Relaxed surfaces of PdPS (Pbcn)

Miller indices refer to the conventional cell with roughly a = 13.8 Å, b = 5.7 Å, c = 5.7 Å. A slab's termination, or an adsorbate's site, needn't be the most stable one. Unless it was free, the lattice is the bulk crystal's, which may come from another functional.

A (100) slab (8 P, 8 Pd and 8 S atoms), relaxed in r2SCAN+rVV10:
24
Lattice="5.6863 0 0 0 5.7048 0 0 0 25.0642" pbc="T T F"
S 0.773 0.256 7.148
S 4.914 3.109 7.148
Pd 4.258 0.907 7.717
Pd 1.429 3.76 7.717
P 2.098 1.599 8.089
P 3.588 4.451 8.089
P 2.101 1.252 10.277
P 3.585 4.104 10.277
Pd 4.245 1.95 10.708
Pd 1.441 4.802 10.708
S 0.776 2.593 11.228
S 4.911 5.446 11.228
S 3.619 2.593 13.836
S 2.068 5.446 13.836
Pd 1.402 1.95 14.356
Pd 4.285 4.802 14.356
P 4.945 1.252 14.787
P 0.742 4.104 14.787
P 4.941 1.599 16.975
P 0.745 4.451 16.975
Pd 1.415 0.907 17.347
Pd 4.272 3.76 17.347
S 3.616 0.256 17.916
S 2.071 3.109 17.916
